Relaxed surfaces of SnC6P2H18Cl4 (P21/c)

Miller indices refer to the conventional cell with roughly a = 6.8 Å, b = 8.6 Å, c = 13.4 Å, beta = 100.1°. A slab's termination, or an adsorbate's site, needn't be the most stable one. Unless it was free, the lattice is the bulk crystal's, which may come from another functional.

A (100) slab (24 C, 16 Cl, 72 H, 8 P and 4 Sn atoms), relaxed in r2SCAN:
124
Lattice="8.6011 0 0 0 13.3827 0 0 0 27.4567" pbc="T T F"
H 6.352 5.554 7.126
H 6.55 12.245 7.126
H 4.904 3.057 7.513
H 7.912 4.769 7.528
H 7.998 9.749 7.513
H 4.989 11.461 7.528
H 6.473 2.247 7.855
C 7.043 5.295 7.926
H 6.428 8.938 7.855
C 5.859 11.987 7.926
C 5.622 2.779 8.282
C 7.279 9.471 8.282
H 7.362 6.215 8.414
H 5.54 12.906 8.414
Cl 0.073 0.567 8.58
Cl 4.228 7.258 8.58
H 5.127 2.137 9.009
H 7.775 8.828 9.009
P 6.205 4.253 9.14
P 6.696 10.945 9.14
Cl 2.536 4.222 9.177
Cl 1.765 10.914 9.177
H 2.706 1.429 9.787
H 8.318 3.323 9.765
H 0.909 6.478 9.759
H 1.595 8.12 9.787
H 4.584 10.014 9.765
H 3.392 13.17 9.759
C 7.459 3.714 10.314
Sn 4.3 5.529 10.349
C 5.442 10.405 10.314
Sn 0.001 12.22 10.349
C 3.127 0.63 10.396
C 1.173 7.321 10.396
H 4.004 0.998 10.931
H 7.039 2.932 10.945
H 7.752 4.564 10.927
H 0.297 7.69 10.931
H 5.862 9.623 10.945
H 5.15 11.256 10.927
Cl 6.813 0.12 11.539
Cl 6.089 6.811 11.539
P 1.896 0.084 11.591
P 2.404 6.775 11.591
H 0.838 2.207 11.768
H 3.463 8.899 11.768
Cl 4.398 3.747 12.083
Cl 8.504 10.438 12.083
H 1.278 4.776 12.251
H 3.023 11.468 12.251
C 1.328 1.544 12.479
C 2.972 8.235 12.479
C 1.565 5.693 12.764
C 2.736 12.384 12.764
H 2.18 2.058 12.928
H 2.121 8.75 12.928
H 0.674 6.199 13.141
H 3.627 12.891 13.141
H 0.62 1.242 13.249
H 3.681 7.933 13.249
H 2.237 5.443 13.585
H 2.064 12.134 13.585
H 6.364 4.56 13.872
H 6.537 11.251 13.872
H 4.921 2.069 14.208
H 7.981 8.761 14.208
H 7.928 3.803 14.315
H 4.974 10.494 14.315
H 6.48 1.253 14.529
H 6.421 7.944 14.529
C 7.036 4.309 14.692
C 5.865 11.001 14.692
C 5.629 1.767 14.977
C 7.273 8.459 14.977
H 7.324 5.226 15.206
H 5.578 11.918 15.206
Cl 4.203 6.256 15.373
Cl 0.098 12.947 15.373
H 5.139 1.104 15.689
H 7.763 7.795 15.689
Cl 2.512 3.191 15.918
P 6.197 3.227 15.866
Cl 1.789 9.882 15.918
P 6.705 9.919 15.866
H 2.739 0.379 16.511
H 8.304 2.313 16.525
H 0.85 5.438 16.529
H 1.562 7.071 16.511
H 4.597 9.004 16.525
H 3.451 12.129 16.529
C 7.428 2.681 17.061
Sn 4.301 4.473 17.108
C 1.142 6.289 17.143
C 5.474 9.373 17.061
Sn -0.001 11.165 17.108
C 3.159 12.98 17.143
H 7.006 1.882 17.669
H 7.692 3.524 17.698
H 0.283 6.68 17.691
H 5.895 8.574 17.669
H 5.21 10.215 17.698
H 4.017 13.371 17.691
P 2.396 5.749 18.317
Cl 6.066 5.78 18.279
P 1.905 12.44 18.317
Cl 6.836 12.472 18.279
H 0.826 1.174 18.448
H 3.474 7.866 18.448
Cl 4.373 2.744 18.877
Cl 8.528 9.436 18.877
H 1.239 3.787 19.043
H 3.061 10.479 19.043
C 1.322 0.532 19.175
C 2.979 7.223 19.175
C 1.558 4.707 19.531
C 2.742 11.399 19.531
H 2.173 1.064 19.602
H 2.128 7.756 19.602
H 0.603 0.254 19.943
H 0.689 5.233 19.929
H 3.697 6.945 19.943
H 3.612 11.924 19.929
H 2.249 4.448 20.331
H 2.051 11.14 20.331

A (001) slab (12 C, 8 Cl, 36 H, 4 P and 2 Sn atoms), relaxed in r2SCAN:
62
Lattice="6.8164 0 0 0 8.6011 0 0 0 28.0578" pbc="T T F"
H 2.46 6.453 7.146
H 3.63 7.802 7.201
C 2.825 7.297 7.734
H 2.019 8.006 7.91
H 5.464 5.88 8.311
H 4.22 4.596 8.449
C 4.693 5.446 8.944
Cl 6.425 8.547 9.119
Cl 3.453 1.772 9.321
P 3.458 6.71 9.317
H 1.803 5 9.626
H 5.15 5.117 9.876
H 6.557 3.012 10.246
C 2.113 5.884 10.188
H 1.276 6.571 10.311
Sn 4.532 0.016 10.707
H 0.944 2.04 11.107
C 0.104 2.723 11.232
H 2.468 5.585 11.174
H 3.822 3.404 11.576
H 0.414 3.61 11.789
P 5.59 1.899 12.127
Cl 5.58 6.828 12.11
Cl 2.599 0.049 12.269
C 4.339 3.141 12.497
H 4.823 4.017 12.931
H 3.627 2.727 13.211
H 0.216 0.588 13.509
C 6.241 1.31 13.699
H 2.674 5.133 13.813
H 1.478 6.452 13.779
H 5.428 0.833 14.245
H 6.624 2.151 14.279
C 1.861 5.611 14.359
H 1.07 4.889 14.549
H 4.475 7.027 14.847
H 3.279 8.318 15.127
C 3.764 7.442 15.56
Cl 5.503 4.35 15.788
Cl 2.522 2.528 15.947
P 2.513 6.2 15.931
H 0.872 7.91 16.269
H 4.281 7.705 16.482
C 1.182 7.023 16.826
H 5.634 1.284 16.884
H 0.341 6.341 16.951
Sn 3.57 4.317 17.351
H 0.01 2.27 17.747
H 1.545 7.312 17.811
C 5.989 1.583 17.87
H 2.953 0.817 18.182
H 6.299 0.7 18.432
P 4.644 2.409 18.741
Cl 4.649 6.072 18.737
Cl 1.677 4.246 18.939
C 3.409 1.145 19.114
H 3.882 0.295 19.609
H 2.638 1.58 19.747
H 6.084 3.705 20.147
C 5.277 2.996 20.324
H 5.643 2.153 20.912
H 4.472 3.501 20.857

A (011) slab (24 C, 16 Cl, 72 H, 8 P and 4 Sn atoms), relaxed in r2SCAN:
124
Lattice="6.8164 0 0 2.2123 15.7538 0 0 0 30.6309" pbc="T T F"
H 6.472 8.801 7.123
H 4.734 10.857 7.853
C 6.937 8.79 8.11
H 7.769 9.492 8.142
H 3.996 8.07 8.184
H 7.311 7.793 8.337
H 0.943 0.142 8.891
C 5.101 10.885 8.881
H 5.909 11.611 8.968
H 7.33 14.595 9.132
C 4.362 8.082 9.212
H 3.877 14.319 9.328
P 5.72 9.259 9.363
Cl 4.607 1.623 9.468
H 4.728 7.092 9.48
H 4.296 11.169 9.555
H 8.207 13.087 9.572
C 3.507 15.272 9.712
H 3.556 8.356 9.891
C 7.731 13.994 9.946
H 2.097 0.043 10.229
H 4.859 4.758 10.463
H 6.927 13.719 10.628
H 3.21 4.126 10.67
Cl 1.901 10.484 10.699
P 2.139 14.97 10.846
Cl 0.773 2.762 10.908
Cl 1.002 7.1 11.097
C 4.035 4.635 11.166
H 3.712 5.608 11.538
Sn 5.674 1.421 11.682
Sn 6.798 9.261 11.73
H 3.102 12.978 11.795
C 2.739 13.929 12.189
Cl 5.77 11.467 12.266
Cl 3.757 0.039 12.495
P 4.624 3.624 12.533
H 6.603 4.955 12.701
Cl 4.838 8.081 12.664
H 3.54 14.45 12.71
H 8.728 13.75 12.875
H 2.437 2.849 13.165
C 5.869 4.586 13.416
H 3.204 10.122 13.591
C 3.254 3.357 13.675
H 2.429 7.318 13.847
H 5.389 5.427 13.918
Cl 6.717 1.149 13.954
H 2.027 11.4 13.953
H 6.361 3.939 14.141
H 2.915 4.322 14.059
P 7.841 9.236 14.091
C 2.382 10.412 14.245
H 7.614 6.897 14.428
H 6.565 13.607 14.367
H 3.6 2.736 14.5
C 1.627 7.598 14.527
H 6.084 10.602 14.952
H 2.621 0.13 15.073
H 7.765 14.591 15.235
C 6.588 9.701 15.299
H 2.718 10.432 15.284
H 4.099 13.048 15.347
C 7.045 13.779 15.332
H 5.868 8.888 15.396
H 1.983 7.596 15.558
H 7.549 12.877 15.679
C 2.977 0.128 16.104
H 1.004 4.99 16.131
H 3.806 0.829 16.203
H 7.068 9.873 16.264
C 4.434 13.068 16.386
H 5.06 3.787 16.49
P 5.792 14.244 16.54
H 1.689 3.404 16.571
H 6.032 2.299 16.713
Cl 4.704 6.577 16.677
H 4.789 12.08 16.678
H 2.175 0.408 16.784
C 1.35 4.369 16.956
H 3.613 13.358 17.04
C 5.552 3.14 17.215
H 2.168 4.877 17.466
H 4.905 9.73 17.756
H 4.818 2.771 17.93
H 3.276 9.03 17.921
Cl 8.795 15.398 17.967
P 6.797 4.102 18.097
Cl 7.664 7.686 18.136
C 4.077 9.551 18.442
Cl 7.863 12.013 18.365
H 3.715 10.502 18.836
Sn 5.747 6.305 18.949
Sn 6.835 14.219 18.901
H 0.892 2.118 19.093
Cl 3.602 0.626 19.534
C 0.569 3.091 19.465
Cl 3.831 4.964 19.723
P 4.678 8.51 19.785
Cl 4.916 12.996 19.931
H 1.394 3.6 19.961
H 6.706 9.761 20.003
H 6.562 2.968 20.168
H 2.507 7.683 20.402
C 5.901 9.486 20.685
H 3.261 15.124 20.74
C 3.31 8.208 20.919
H 5.426 10.393 21.059
H 2.521 12.311 21.076
H 6.693 0.633 21.151
Cl 6.814 6.103 21.163
H 2.94 9.161 21.303
P 7.913 14.221 21.268
C 2.454 15.397 21.419
H 6.302 8.884 21.499
H 3.661 7.584 21.74
H 7.724 11.868 21.663
C 8.532 12.594 21.75
H 6.322 15.686 22.294
H 2.821 15.409 22.447
H 5.864 13.988 22.489
C 6.696 14.69 22.521
H 2.083 12.622 22.778
H 7.161 14.679 23.508

A (10-1) slab (24 C, 16 Cl, 72 H, 8 P and 4 Sn atoms), relaxed in r2SCAN:
124
Lattice="8.6011 0 0 0 13.9786 0 0 0 29.7079" pbc="T T F"
H 6.534 12.657 7.166
Cl 0.036 0.862 7.763
H 4.96 12.167 7.868
C 5.845 12.791 7.998
H 5.557 13.841 8.03
H 2.68 2.012 8.369
H 7.975 10.584 8.592
H 3.422 0.617 9.158
H 6.403 9.998 9.238
C 3.123 1.654 9.296
C 7.253 10.662 9.403
P 6.673 12.363 9.543
H 3.992 2.255 9.568
Cl 1.745 12.344 9.617
H 0.793 3.668 9.767
Sn 8.578 0.057 10.079
H 6.393 6.538 10.339
H 7.744 10.39 10.336
H 4.557 11.803 10.512
P 1.887 1.724 10.609
Cl 6.806 1.73 10.634
C 1.31 3.43 10.696
H 2.149 4.111 10.846
Cl 4.259 8.749 10.783
C 5.422 12.382 10.838
H 5.14 13.415 11.035
H 7.954 6.083 11.087
H 7.372 7.768 11.144
C 7.072 6.721 11.169
H 1.622 10.082 11.411
H 0.616 3.524 11.529
H 5.842 11.939 11.741
H 4.938 4.569 11.864
H 3.035 0.284 12.124
C 2.738 1.332 12.15
H 0.916 8.638 12.174
H 3.625 1.962 12.25
C 1.19 9.68 12.327
Cl 8.499 13.215 12.432
H 6.487 4.001 12.552
H 0.319 10.272 12.611
C 5.647 4.685 12.681
Cl 2.555 6.357 12.746
P 6.228 6.39 12.73
H 3.492 11.718 12.815
H 2.065 1.486 12.993
Sn 4.318 8.088 13.161
H 5.142 4.469 13.622
P 2.412 9.766 13.647
Cl 6.095 9.785 13.611
H 6.532 0.813 13.674
H 8.357 5.942 13.73
C 2.984 11.47 13.746
H 2.129 12.135 13.881
C 7.468 6.496 14.033
Cl 0.09 3.012 14.172
H 7.707 7.546 14.198
H 4.973 0.36 14.434
C 5.865 0.985 14.519
H 5.578 2.035 14.534
H 3.676 11.566 14.581
H 2.76 4.293 14.762
H 7.061 6.064 14.946
H 7.977 12.77 15.127
H 1.278 8.322 15.173
C 1.565 9.373 15.189
H 0.673 9.997 15.274
H 3.407 2.811 15.51
Cl 4.39 7.345 15.536
C 3.167 3.861 15.675
H 6.43 12.2 15.827
H 4.057 4.415 15.978
H 2.232 9.544 16.034
C 7.285 12.866 15.962
Cl 1.794 0.572 16.097
P 6.712 0.591 16.061
H 0.841 5.888 16.086
Sn 0.018 2.269 16.547
H 6.365 8.871 16.715
H 7.793 12.618 16.893
P 1.927 3.967 16.977
Cl 6.855 4 16.961
C 1.346 5.672 17.027
H 4.619 0.085 17.097
H 2.187 6.356 17.156
Cl 4.199 11.121 17.276
C 5.491 0.677 17.381
H 5.216 1.719 17.534
H 7.926 8.395 17.458
C 7.039 9.025 17.558
H 7.336 10.073 17.584
H 0.637 5.788 17.844
H 1.541 12.396 17.967
H 4.917 6.833 18.179
H 5.922 0.275 18.297
C 2.772 3.636 18.539
H 3.071 2.589 18.564
H 3.653 4.274 18.621
H 0.839 10.921 18.673
Cl 8.56 1.608 18.925
H 6.449 6.246 18.862
C 1.122 11.954 18.87
C 5.611 6.927 19.012
Cl 2.505 8.627 19.074
P 6.188 8.633 19.099
H 0.256 12.533 19.196
H 2.092 3.819 19.369
H 3.443 13.946 19.372
Sn 4.277 10.3 19.629
H 5.094 6.689 19.941
H 8.293 8.102 20.14
Cl 6.045 11.992 20.091
P 2.373 11.972 20.164
C 2.953 13.674 20.305
C 7.424 8.703 20.412
H 2.103 0.359 20.47
H 7.723 9.74 20.55
H 3.674 13.752 21.116
H 6.981 8.345 21.339
H 1.256 10.495 21.678
C 1.544 11.544 21.71
H 0.659 12.169 21.84
Cl 4.336 9.495 21.945
H 2.233 11.679 22.542
